Relaxed structures from a DFT study of interstitial H in amorphous Ga-Zn oxide (Ga:Zn = 2:1)

They can include metastable forms and reference structures, such as a clean host or a free molecule. Learned potentials proposed many of the starting structures, and made any amorphous part.

A periodic cell (Ga48HO96Zn24, charge +1), relaxed in HSE06:
169
Lattice="12.6909 0 0 0 12.6909 0 0 0 12.6909" pbc="T T T"
Ga 10.467 2.004 0.091
Ga 10.419 11.537 0.112
O 11.608 0.445 0.183
O 3.905 2.299 0.216
O 3.262 6.155 0.264
O 5.402 9.282 0.322
O 8.238 9.869 0.31
Ga 7.711 0.675 0.511
Ga 5.551 3.013 0.49
Zn 1.036 10.424 0.548
Ga 7.468 5.521 0.625
O 7.308 7.329 0.609
Ga 8.937 8.197 0.666
O 1.167 4.191 0.81
Ga 2.261 2.716 0.852
O 2.613 9.141 0.997
O 3.613 11.993 0.981
O 8.93 1.884 1.085
Ga 4.115 10.253 1.164
O 12.342 8.925 1.307
O 11.565 5.806 1.519
O 11.351 2.698 1.586
Ga 0.212 7.208 1.834
O 10.096 10.808 1.785
O 1.544 1.33 1.862
Ga 12.347 4.167 1.866
Zn 5.918 8.131 1.924
O 7.171 12.231 1.872
Ga 3.232 5.705 2.016
Ga 8.18 10.641 2.116
O 0.609 11.509 2.231
O 6.066 3.081 2.314
O 9.651 8.122 2.346
Ga 12.553 0.539 2.418
O 3.289 3.903 2.447
O 8.032 5.38 2.356
Ga 2.849 0.133 2.463
O 1.803 6.719 2.638
Ga 11.111 9.231 2.66
Zn 9.753 2.035 2.83
O 4.593 6.86 2.767
Zn 2.971 8.365 2.938
O 7.1 9.316 2.914
O 10.777 0.437 3.04
O 4.33 1.082 3.04
O 4.342 9.834 2.955
Zn 5.931 0.014 3.227
Ga 7.314 4.018 3.295
Ga 4.501 2.89 3.377
O 0.011 4.175 3.626
Zn 8.997 6.69 3.562
O 12.024 7.612 3.623
O 8.534 2.849 4.033
Ga 0.926 10.79 3.993
O 8.642 10.997 4.012
O 2.518 11.909 4.025
O 11.6 10.358 4.111
Ga 10.308 11.745 4.136
O 0.359 1.042 4.213
O 1.652 9.1 4.2
O 9.998 5.338 4.502
Zn 11.794 5.755 4.455
Zn 5.17 6.192 4.468
Ga 7.751 9.469 4.628
Zn 4.032 10.792 4.617
Ga 12.654 2.727 4.696
O 6.617 4.911 4.735
Ga 0.549 7.917 5.04
O 4.999 2.917 5.11
O 8.468 7.862 5.074
O 5.548 12.218 5.084
Ga 9.466 3.836 5.319
O 10.944 2.687 5.49
O 3.53 5.431 5.498
Zn 1.522 0.295 5.617
O 0.633 6.17 5.591
O 1.229 3.146 5.939
O 0.837 11.171 5.899
O 10.442 12.293 5.921
Zn 5.011 1.22 5.952
Ga 1.874 4.9 5.96
O 5.383 7.2 6.136
O 6.658 9.84 6.107
Ga 6.462 3.759 6.234
O 3.722 9.827 6.241
Zn 11.743 10.334 6.353
O 3.129 0.978 6.59
Ga 10.921 1.232 6.614
H 2.877 1.911 6.635
O 0.015 8.638 6.681
Ga 5.178 8.879 6.726
O 9.755 9.738 6.688
Ga 6.342 11.58 6.667
O 8.386 4.096 6.753
Ga 9.171 8.002 6.769
O 6.536 2.037 7.003
Ga 4.357 5.965 7.062
Zn 1.964 10.052 7.114
O 7.948 12.319 7.072
O -0.001 1.112 7.2
O 10.508 6.788 7.168
Ga 9.513 11.384 7.485
O 5.557 4.678 7.6
O 1.973 4.543 7.787
Ga 0.883 2.93 7.87
Zn 9.063 5.473 7.896
Ga 7.888 1.315 7.971
O 9.75 1.461 8.021
O 5.145 11.823 8.023
Ga 11.918 7.65 8.061
O 11.487 11.271 8.149
O 8.096 7.279 8.161
O 3.338 6.813 8.31
Ga 0.09 12.526 8.55
Zn 3.158 0.47 8.623
O 11.973 3.438 8.6
O 5.347 8.702 8.589
O 1.985 9.171 8.807
O 1.723 11.77 8.808
O 2.036 2.009 8.934
Ga 1.941 5.867 9.037
O 0.223 6.469 9.037
Ga 6.66 7.581 9.282
O 9.117 11.085 9.293
Ga 5.932 4.383 9.404
Ga 3.608 8.486 9.361
Zn 10.94 2.073 9.504
O 11.047 8.441 9.523
O 7.336 0.796 9.645
Zn 11.702 5.04 9.583
O 7.556 3.612 9.693
O 9.744 5.482 9.747
Zn 10.856 10.359 9.787
Ga 5.045 11.403 9.804
O 12.101 0.61 10.073
O 5.875 6.105 10.059
Zn 9.425 7.542 10.13
O 4.74 3.271 10.214
O 4.266 0.345 10.334
Ga 1.921 10.497 10.253
Zn 2.794 3.005 10.384
O 3.788 10.223 10.37
Ga 8.079 12.015 10.41
Zn 5.808 1.673 10.475
O 2.074 4.862 10.598
O 7.617 8.359 10.644
Ga 8.922 4.097 10.736
O 3.495 7.517 10.892
O 6.54 11.053 10.858
O 10.064 2.666 11.129
O 11.911 4.921 11.542
O 1.175 9.269 11.472
Ga 0.398 0.575 11.601
Zn 4.646 6.022 11.616
O 11.256 10.463 11.652
O 1.543 11.831 11.723
O 1.65 1.917 11.839
Zn 12.017 8.62 11.817
Ga 6.808 9.495 11.867
Zn 3.273 0.407 12.036
Ga 1 5.269 11.999
O 10.215 7.539 12.141
O 8.887 12.414 12.062
Ga 2.383 7.911 12.281
O 6.461 1.644 12.35
O 9.005 4.953 12.402
Ga 10.682 5.788 12.562
O 0.731 6.992 12.598
O 5.966 4.729 12.664

A periodic cell (Ga48HO96Zn24, charge +1), relaxed in r2SCAN:
169
Lattice="12.6909 0 0 0 12.6909 0 0 0 12.6909" pbc="T T T"
Ga 10.466 2.043 0.119
Ga 10.43 11.577 0.15
O 11.636 0.486 0.245
O 3.19 5.674 0.173
O 3.934 2.284 0.328
O 5.399 9.278 0.342
O 8.257 9.891 0.322
Ga 7.711 0.704 0.53
Ga 5.572 3.05 0.465
Ga 7.527 5.553 0.586
O 7.337 7.363 0.599
Zn 0.972 10.499 0.569
Ga 8.978 8.219 0.666
Ga 2.273 2.738 0.903
O 1.133 4.161 0.867
O 2.592 9.236 0.954
O 3.709 12.063 1.026
O 8.907 1.944 1.096
Ga 4.134 10.295 1.172
O 12.337 8.959 1.286
O 11.569 5.872 1.513
O 11.318 2.734 1.637
Ga 0.235 7.246 1.825
O 10.104 10.833 1.813
O 1.546 1.331 1.88
Ga 12.307 4.219 1.881
Zn 5.938 8.147 1.931
O 7.165 12.245 1.879
Ga 3.239 5.662 1.989
Ga 8.189 10.653 2.134
O 0.537 11.522 2.238
O 6.101 3.106 2.29
O 8.104 5.407 2.32
Ga 12.516 0.567 2.403
O 9.666 8.158 2.357
Ga 2.871 0.174 2.488
O 3.265 3.899 2.576
O 1.853 6.748 2.592
O 4.609 6.842 2.672
Ga 11.134 9.262 2.678
Zn 9.727 2.073 2.857
Zn 2.96 8.387 2.898
O 7.103 9.33 2.937
O 10.727 0.466 3.036
O 4.352 9.801 2.954
O 4.315 1.113 3.236
Zn 5.964 0.006 3.257
Ga 7.34 4.076 3.26
Ga 4.583 2.96 3.393
O 0.009 4.231 3.637
Zn 9.011 6.738 3.555
O 12.065 7.65 3.624
Ga 0.921 10.833 4.005
O 8.617 11.043 4.035
O 2.531 11.882 3.985
O 8.508 2.89 4.065
O 11.577 10.382 4.143
O 0.306 1.041 4.219
O 1.669 9.137 4.177
Ga 10.296 11.779 4.154
Zn 5.138 6.299 4.433
O 10.031 5.384 4.461
Zn 11.826 5.811 4.495
Zn 4.014 10.77 4.62
Ga 12.639 2.752 4.664
O 6.578 4.995 4.659
Ga 7.741 9.509 4.664
O 5.22 2.814 5.108
O 8.459 7.884 5.083
Ga 0.589 7.966 5.059
O 5.575 12.246 5.096
Ga 9.493 3.899 5.303
Zn 4.389 1.147 5.532
O 10.935 2.725 5.494
O 3.597 5.407 5.46
O 0.698 6.208 5.589
Zn 1.429 0.363 5.702
O 1.214 3.172 5.896
Ga 1.917 4.89 5.896
O 0.808 11.181 5.899
O 10.404 12.353 5.939
O 5.389 7.224 6.147
H 6.877 1.537 6.205
Ga 6.495 3.88 6.176
O 6.684 9.89 6.169
O 3.735 9.837 6.256
Zn 11.743 10.351 6.367
O 3.032 0.635 6.617
Ga 10.934 1.277 6.629
O 8.385 4.237 6.701
O 0.022 8.667 6.69
O 9.748 9.775 6.685
Ga 6.319 11.649 6.714
Ga 9.181 8.03 6.772
Ga 5.198 8.911 6.767
O 6.807 2.11 6.982
Ga 4.365 5.958 7.061
O 10.536 6.822 7.147
O 7.941 12.419 7.134
O 0.003 1.131 7.212
Zn 2.007 10.181 7.15
Ga 9.499 11.418 7.489
O 5.575 4.656 7.593
O 2.117 4.528 7.725
Ga 1.02 2.906 7.816
Zn 9.144 5.503 7.903
O 9.851 1.547 8.104
Ga 11.946 7.673 8.063
O 5.168 11.79 8.104
Ga 8.034 1.367 8.172
O 8.14 7.3 8.198
O 11.473 11.316 8.156
O 3.399 6.806 8.357
Zn 3.218 0.478 8.508
O 12.114 3.487 8.58
O 5.365 8.716 8.637
Ga 0.096 12.561 8.577
O 2.04 9.184 8.802
O 1.71 11.764 8.811
O 2.032 1.953 8.986
Ga 1.966 5.834 8.986
O 0.275 6.493 9
Ga 6.678 7.579 9.304
O 9.101 11.091 9.304
Ga 5.98 4.368 9.404
Ga 3.627 8.47 9.401
Zn 11.11 2.171 9.541
O 11.077 8.473 9.536
O 7.642 3.598 9.586
Zn 11.83 5.041 9.639
O 7.345 0.809 9.746
O 9.836 5.489 9.737
Zn 10.867 10.405 9.79
Ga 5.029 11.387 9.873
O 12.111 0.612 10.124
O 5.889 6.089 10.064
Zn 9.444 7.564 10.106
Ga 1.921 10.546 10.234
O 4.78 3.283 10.254
O 4.239 0.343 10.353
Zn 2.807 2.989 10.375
Zn 5.755 1.63 10.51
O 2.095 4.832 10.528
O 3.772 10.208 10.464
Ga 8.079 11.986 10.47
Ga 8.977 4.107 10.697
O 7.642 8.365 10.658
O 6.533 11.057 10.93
O 3.513 7.521 10.987
O 10.123 2.69 11.134
O 1.076 9.341 11.401
Ga 0.431 0.612 11.639
O 12.076 4.984 11.568
Zn 4.603 5.925 11.586
O 11.242 10.515 11.658
Zn 11.954 8.657 11.786
O 1.565 11.854 11.779
O 1.699 1.942 11.867
Ga 6.818 9.469 11.901
Zn 3.285 0.435 12.068
Ga 1.266 5.309 12.088
O 10.241 7.563 12.118
O 8.906 12.45 12.095
Ga 2.291 8.127 12.175
O 6.461 1.656 12.349
O 9.062 4.981 12.357
Ga 10.767 5.807 12.51
O 6.029 4.748 12.624
O 0.829 7.043 12.619

A periodic cell (Ga48HO96Zn24, charge +1), relaxed in HSE06:
169
Lattice="12.6909 0 0 0 12.6909 0 0 0 12.6909" pbc="T T T"
Ga 10.469 2.042 0.108
Ga 10.423 11.588 0.138
O 11.621 0.487 0.214
O 3.191 5.668 0.179
O 3.932 2.292 0.336
O 5.407 9.29 0.339
O 8.255 9.887 0.325
Ga 7.709 0.7 0.523
Ga 5.57 3.052 0.478
Ga 7.531 5.552 0.597
O 7.343 7.358 0.61
Zn 0.994 10.51 0.575
Ga 8.974 8.22 0.673
Ga 2.264 2.718 0.887
O 1.14 4.146 0.86
O 2.597 9.243 0.945
O 3.701 12.057 1.027
O 8.918 1.921 1.085
Ga 4.137 10.294 1.169
O 12.342 8.963 1.285
O 11.589 5.869 1.514
O 11.307 2.749 1.613
Ga 0.242 7.25 1.823
O 10.102 10.842 1.8
O 1.55 1.322 1.888
Ga 12.317 4.21 1.87
Zn 5.939 8.157 1.931
O 7.174 12.251 1.88
Ga 3.246 5.663 1.992
Ga 8.193 10.659 2.129
O 6.101 3.106 2.299
O 8.095 5.406 2.33
O 0.546 11.517 2.255
Ga 12.543 0.553 2.446
O 9.673 8.165 2.357
Ga 2.886 0.176 2.491
O 3.282 3.915 2.595
O 1.858 6.75 2.58
O 4.607 6.846 2.682
Ga 11.137 9.268 2.67
Zn 9.74 2.072 2.837
Zn 2.964 8.385 2.898
O 7.111 9.339 2.934
O 4.356 9.8 2.944
O 10.755 0.47 3.048
O 4.322 1.116 3.234
Zn 5.978 0.027 3.259
Ga 7.341 4.072 3.266
Ga 4.586 2.962 3.402
O 12.688 4.21 3.627
Zn 9.019 6.737 3.561
O 12.073 7.654 3.613
Ga 0.938 10.824 4.012
O 8.631 11.039 4.027
O 2.54 11.879 3.981
O 8.525 2.896 4.051
O 11.582 10.382 4.133
Ga 10.304 11.775 4.149
O 0.33 1.054 4.235
O 1.672 9.129 4.183
Zn 5.123 6.281 4.445
O 10.036 5.385 4.473
Zn 11.835 5.806 4.458
Zn 4.026 10.766 4.613
Ga 12.636 2.755 4.68
O 6.567 4.979 4.661
Ga 7.75 9.509 4.655
O 5.223 2.806 5.114
O 8.456 7.888 5.083
Ga 0.581 7.963 5.055
O 5.585 12.245 5.093
Ga 9.494 3.898 5.301
Zn 4.401 1.138 5.541
O 10.931 2.718 5.497
O 3.591 5.398 5.487
O 0.7 6.206 5.565
Zn 1.43 0.357 5.724
O 1.196 3.188 5.914
Ga 1.909 4.897 5.913
O 0.816 11.172 5.898
O 10.407 12.346 5.932
O 6.679 9.882 6.149
H 6.884 1.538 6.186
Ga 6.494 3.879 6.184
O 5.372 7.219 6.154
O 3.752 9.834 6.249
Zn 11.746 10.344 6.366
O 3.037 0.643 6.627
Ga 10.932 1.268 6.624
O 8.383 4.237 6.692
O 0.003 8.651 6.681
O 9.742 9.768 6.684
Ga 6.324 11.634 6.702
Ga 9.167 8.028 6.773
Ga 5.205 8.904 6.767
O 6.827 2.101 6.965
Ga 4.364 5.956 7.076
Zn 2.032 10.182 7.145
O 7.945 12.401 7.113
O 12.685 1.127 7.217
O 10.514 6.82 7.15
Ga 9.504 11.409 7.479
O 5.576 4.654 7.6
O 2.092 4.539 7.737
Ga 0.999 2.921 7.828
Zn 9.129 5.505 7.909
Ga 8.034 1.328 8.147
O 9.844 1.531 8.09
Ga 11.923 7.666 8.055
O 11.467 11.312 8.149
O 5.195 11.769 8.1
O 8.12 7.3 8.191
O 3.393 6.8 8.368
Zn 3.19 0.496 8.52
O 12.098 3.486 8.594
O 5.361 8.704 8.633
Ga 0.083 12.554 8.575
O 2.054 9.192 8.797
O 1.697 11.767 8.821
O 2.021 1.977 8.987
Ga 1.952 5.846 8.991
O 0.262 6.495 8.988
Ga 6.675 7.58 9.309
O 9.097 11.111 9.292
Ga 5.978 4.378 9.414
Ga 3.629 8.467 9.404
Zn 11.089 2.159 9.536
O 11.053 8.471 9.514
O 7.636 3.632 9.618
O 7.347 0.815 9.732
Zn 11.829 5.045 9.652
O 9.832 5.495 9.745
Zn 10.845 10.391 9.779
Ga 5.03 11.386 9.863
O 12.117 0.617 10.115
O 5.875 6.097 10.063
Zn 9.444 7.555 10.117
O 4.78 3.282 10.245
Ga 1.924 10.541 10.229
O 4.245 0.338 10.346
Zn 2.808 3.011 10.366
Zn 5.758 1.634 10.517
O 2.085 4.847 10.532
O 3.772 10.212 10.454
Ga 8.071 11.992 10.458
Ga 8.979 4.122 10.712
O 7.635 8.359 10.665
O 6.535 11.052 10.913
O 3.51 7.535 10.996
O 10.125 2.706 11.135
O 1.072 9.343 11.392
Ga 0.424 0.602 11.633
O 12.08 5.001 11.58
Zn 4.603 5.937 11.597
O 11.222 10.521 11.648
Zn 11.947 8.684 11.821
O 1.557 11.848 11.776
O 1.703 1.918 11.868
Ga 6.823 9.478 11.899
Zn 3.281 0.427 12.061
Ga 1.273 5.316 12.1
O 10.244 7.566 12.134
O 8.889 12.44 12.085
Ga 2.282 8.139 12.171
O 6.455 1.657 12.36
O 9.068 4.994 12.369
Ga 10.772 5.815 12.521
O 6.035 4.745 12.64
O 0.839 7.047 12.626

A periodic cell (Ga48HO96Zn24, charge -1), relaxed in r2SCAN:
169
Lattice="12.6909 0 0 0 12.6909 0 0 0 12.6909" pbc="T T T"
Ga 10.436 1.992 0.05
O 5.904 4.748 0.033
Ga 10.422 11.542 0.121
O 11.606 0.449 0.201
O 3.877 2.293 0.209
O 3.269 6.2 0.286
O 5.38 9.261 0.342
O 8.225 9.862 0.321
Ga 7.682 0.661 0.492
Ga 5.531 2.999 0.49
Zn 1.01 10.428 0.546
Ga 7.46 5.496 0.618
O 7.284 7.31 0.602
Ga 8.915 8.18 0.659
O 1.153 4.238 0.811
Ga 2.241 2.744 0.858
O 2.599 9.154 1.02
O 3.64 12.009 0.952
O 8.89 1.897 1.052
Ga 4.111 10.265 1.191
O 12.329 8.909 1.285
O 11.289 2.747 1.538
O 11.537 5.827 1.487
Ga 12.31 4.187 1.84
Ga 0.209 7.204 1.827
O 10.089 10.812 1.798
O 1.534 1.351 1.872
Zn 5.911 8.119 1.93
O 7.146 12.227 1.866
Ga 3.222 5.714 2.028
Ga 8.158 10.639 2.114
O 0.594 11.504 2.207
O 6.069 3.074 2.313
O 9.644 8.095 2.335
Ga 2.863 0.146 2.433
Ga 12.558 0.534 2.414
O 3.279 3.906 2.439
O 8.052 5.383 2.355
O 1.793 6.721 2.646
Ga 11.115 9.192 2.653
Zn 9.733 2.059 2.792
O 4.574 6.889 2.775
O 7.107 9.282 2.916
O 10.766 0.462 2.984
O 4.336 1.102 2.994
Zn 2.983 8.39 2.969
O 4.345 9.866 2.986
Zn 5.951 0.052 3.259
Ga 7.295 4.038 3.299
Ga 4.496 2.894 3.385
O 0 4.171 3.594
Zn 9.018 6.688 3.586
O 12.017 7.582 3.623
O 8.519 2.848 4.019
Ga 0.939 10.81 4
O 8.626 11.014 3.99
Ga 10.326 11.714 4.04
O 2.526 11.912 3.976
O 11.611 10.32 4.067
O 0.348 1.01 4.231
O 1.628 9.096 4.17
O 10.032 5.306 4.469
Zn 11.823 5.743 4.486
Zn 5.175 6.267 4.479
Ga 7.759 9.481 4.635
Ga 12.65 2.716 4.658
O 6.565 4.942 4.714
Zn 4.067 10.904 4.662
O 4.984 2.924 5.111
Ga 0.543 7.932 5.053
O 8.529 7.891 5.092
O 5.574 12.278 5.079
Ga 9.469 3.816 5.308
O 10.936 2.65 5.499
O 3.542 5.489 5.502
O 0.655 6.173 5.604
Zn 1.628 0.345 5.675
O 10.59 12.204 5.802
O 1.186 3.184 5.904
O 0.84 11.183 5.877
Ga 1.904 4.891 5.973
Zn 4.837 1.288 6.111
O 5.392 7.304 6.13
O 6.699 9.901 6.098
Ga 6.409 3.762 6.228
O 3.682 9.831 6.206
Zn 11.731 10.372 6.34
Ga 11.073 1.118 6.521
Ga 6.454 11.692 6.636
O 3.185 0.656 6.679
O 8.329 4.236 6.65
O 12.662 8.645 6.673
Ga 5.192 9.01 6.749
O 9.732 9.854 6.748
Ga 9.188 8.12 6.811
O 8.024 12.487 7.02
O 6.452 2.076 7.061
Ga 4.378 6.059 7.056
O 0.132 1.062 7.156
O 10.496 6.844 7.179
Zn 1.997 10.203 7.163
O 5.581 4.769 7.61
Ga 9.603 11.585 7.572
Ga 0.909 2.863 7.819
O 2.006 4.489 7.796
Zn 9.063 5.53 7.825
O 10.095 0.81 8.041
Ga 7.96 1.474 8.023
O 5.288 11.569 8.012
Ga 11.935 7.666 8.077
O 8.12 7.339 8.204
O 11.605 11.175 8.195
O 3.308 6.82 8.316
H 8.822 2.737 8.425
O 11.938 3.364 8.522
Zn 3.138 0.545 8.572
O 5.323 8.688 8.595
Ga 0.112 12.528 8.578
O 1.963 9.177 8.801
O 1.744 11.757 8.831
O 1.893 1.955 9.045
Ga 1.927 5.834 9.022
O 0.192 6.403 9.005
Ga 6.646 7.607 9.296
O 9.107 11.023 9.322
Zn 10.885 1.977 9.421
Ga 5.808 4.428 9.432
Ga 3.586 8.499 9.36
Zn 11.651 4.954 9.516
O 7.294 0.743 9.622
O 11.088 8.407 9.598
O 9.676 5.422 9.695
Zn 10.873 10.358 9.803
Ga 5.058 11.425 9.793
O 12.091 0.573 10.109
O 7.262 3.579 10.11
O 5.835 6.153 10.086
Zn 9.401 7.545 10.102
O 4.612 3.283 10.187
O 4.272 0.38 10.273
Ga 1.926 10.519 10.264
Zn 5.85 1.766 10.43
Zn 2.712 2.99 10.406
O 3.793 10.236 10.385
Ga 8.066 11.997 10.401
O 2.064 4.878 10.608
Ga 8.872 4.039 10.701
O 7.604 8.372 10.665
O 3.479 7.533 10.897
O 6.516 11.081 10.929
O 10.05 2.626 11.07
O 11.87 4.92 11.491
O 1.168 9.293 11.483
Ga 0.406 0.595 11.611
Zn 4.642 6.059 11.649
O 11.257 10.446 11.676
O 1.575 11.866 11.748
Zn 12.009 8.588 11.754
O 1.586 1.987 11.869
Ga 6.78 9.505 11.882
Zn 3.324 0.417 11.998
Ga 0.949 5.274 11.969
O 10.176 7.527 12.114
O 8.891 12.416 12.062
Ga 2.38 7.927 12.295
O 6.396 1.602 12.35
O 8.988 4.917 12.386
Ga 10.643 5.775 12.533
O 0.716 7.001 12.573

A periodic cell (Ga48HO96Zn24, charge -1), relaxed in HSE06:
169
Lattice="12.6909 0 0 0 12.6909 0 0 0 12.6909" pbc="T T T"
Ga 10.431 1.989 0.033
O 5.924 4.75 0.036
Ga 10.414 11.549 0.105
O 11.583 0.451 0.161
O 3.888 2.313 0.222
O 3.271 6.194 0.285
O 5.389 9.276 0.345
O 8.224 9.86 0.325
Ga 7.678 0.653 0.484
Ga 5.54 3.01 0.497
Zn 1.021 10.422 0.544
Ga 7.469 5.504 0.63
O 7.292 7.312 0.62
Ga 8.916 8.184 0.667
O 1.146 4.204 0.79
Ga 2.249 2.729 0.863
O 8.897 1.87 1.042
O 2.605 9.153 1.011
O 3.625 12.005 0.951
Ga 4.11 10.266 1.186
O 12.334 8.911 1.281
O 11.264 2.768 1.506
O 11.555 5.821 1.483
Ga 12.313 4.175 1.827
Ga 0.213 7.207 1.822
O 10.089 10.822 1.783
O 1.542 1.346 1.891
Zn 5.912 8.138 1.938
O 7.154 12.231 1.867
Ga 3.23 5.721 2.027
Ga 8.166 10.647 2.111
O 0.607 11.497 2.228
O 6.068 3.09 2.317
O 9.652 8.107 2.337
Ga 2.878 0.143 2.44
O 3.279 3.917 2.446
O 8.054 5.384 2.364
Ga 12.594 0.515 2.471
O 1.796 6.721 2.633
Ga 11.12 9.204 2.642
Zn 9.747 2.058 2.771
O 4.575 6.89 2.783
O 7.117 9.299 2.919
O 10.798 0.468 2.993
O 4.347 1.105 2.988
Zn 2.983 8.39 2.966
O 4.347 9.866 2.975
Zn 5.968 0.069 3.266
Ga 7.3 4.04 3.305
Ga 4.495 2.898 3.378
O 12.675 4.146 3.581
Zn 9.029 6.694 3.597
O 12.025 7.586 3.61
O 8.537 2.857 4.003
Ga 0.957 10.799 4.011
O 8.643 11.019 3.982
Ga 10.338 11.718 4.04
O 2.535 11.909 3.977
O 11.614 10.323 4.057
O 1.632 9.086 4.18
O 0.368 1.022 4.255
Zn 11.833 5.738 4.447
O 10.037 5.312 4.488
Zn 5.16 6.258 4.494
Ga 7.772 9.493 4.631
Ga 12.645 2.721 4.678
O 6.554 4.932 4.713
Zn 4.081 10.9 4.657
O 4.976 2.925 5.101
Ga 0.532 7.93 5.052
O 8.529 7.906 5.096
O 5.585 12.279 5.08
Ga 9.47 3.815 5.306
O 10.933 2.645 5.507
O 3.536 5.487 5.526
O 0.656 6.172 5.582
Zn 1.63 0.337 5.694
O 10.595 12.207 5.799
O 1.175 3.198 5.916
O 0.847 11.172 5.878
Ga 1.896 4.899 5.984
Zn 4.825 1.291 6.099
O 5.375 7.304 6.139
O 6.698 9.903 6.084
Ga 6.399 3.763 6.229
O 3.701 9.834 6.206
Zn 11.729 10.371 6.346
Ga 11.075 1.115 6.527
O 8.322 4.236 6.639
Ga 6.458 11.687 6.635
O 3.188 0.65 6.693
O 12.638 8.632 6.664
Ga 9.176 8.132 6.816
Ga 5.203 9.011 6.755
O 9.72 9.863 6.752
O 8.022 12.495 7.016
O 6.432 2.079 7.054
Ga 4.373 6.062 7.072
O 0.131 1.062 7.164
O 10.473 6.853 7.185
Zn 2.024 10.211 7.165
O 5.574 4.767 7.611
Ga 9.601 11.595 7.572
Ga 0.897 2.872 7.827
O 1.985 4.5 7.8
Zn 9.044 5.539 7.819
O 10.112 0.795 8.043
Ga 7.927 1.472 8.015
O 5.314 11.543 8.018
Ga 11.915 7.663 8.072
O 8.105 7.348 8.2
O 11.6 11.169 8.196
O 3.305 6.81 8.336
H 8.823 2.717 8.376
O 11.931 3.368 8.526
Zn 3.111 0.551 8.585
O 5.319 8.673 8.596
Ga 0.098 12.521 8.576
O 1.98 9.18 8.795
O 1.728 11.756 8.843
O 1.898 1.981 9.044
Ga 1.911 5.838 9.023
O 0.18 6.407 8.994
Ga 6.643 7.606 9.302
O 9.094 11.031 9.313
Zn 10.883 1.975 9.419
Ga 5.817 4.425 9.428
Ga 3.588 8.494 9.368
Zn 11.645 4.958 9.519
O 7.279 0.742 9.617
O 11.072 8.401 9.59
O 9.668 5.423 9.692
Zn 10.847 10.344 9.792
Ga 5.053 11.421 9.792
O 12.109 0.588 10.1
O 7.281 3.586 10.081
O 5.837 6.147 10.079
Zn 9.397 7.533 10.11
O 4.623 3.288 10.19
O 4.266 0.37 10.276
Ga 1.925 10.506 10.262
Zn 5.839 1.759 10.443
Zn 2.72 3.007 10.404
O 3.79 10.236 10.379
Ga 8.052 11.997 10.389
O 2.048 4.884 10.607
Ga 8.872 4.05 10.707
O 7.595 8.363 10.675
O 3.497 7.544 10.911
O 6.514 11.072 10.918
O 10.046 2.639 11.064
O 11.87 4.934 11.493
O 1.17 9.271 11.471
Ga 0.399 0.574 11.611
Zn 4.651 6.06 11.652
O 11.242 10.447 11.665
Zn 12.005 8.601 11.76
O 1.548 11.835 11.75
O 1.629 1.924 11.879
Ga 6.786 9.51 11.884
Zn 3.299 0.42 11.996
Ga 0.945 5.273 11.976
O 10.176 7.524 12.127
O 8.872 12.404 12.05
Ga 2.38 7.92 12.294
O 6.402 1.614 12.359
O 8.989 4.929 12.388
Ga 10.646 5.777 12.541
O 0.724 6.994 12.58
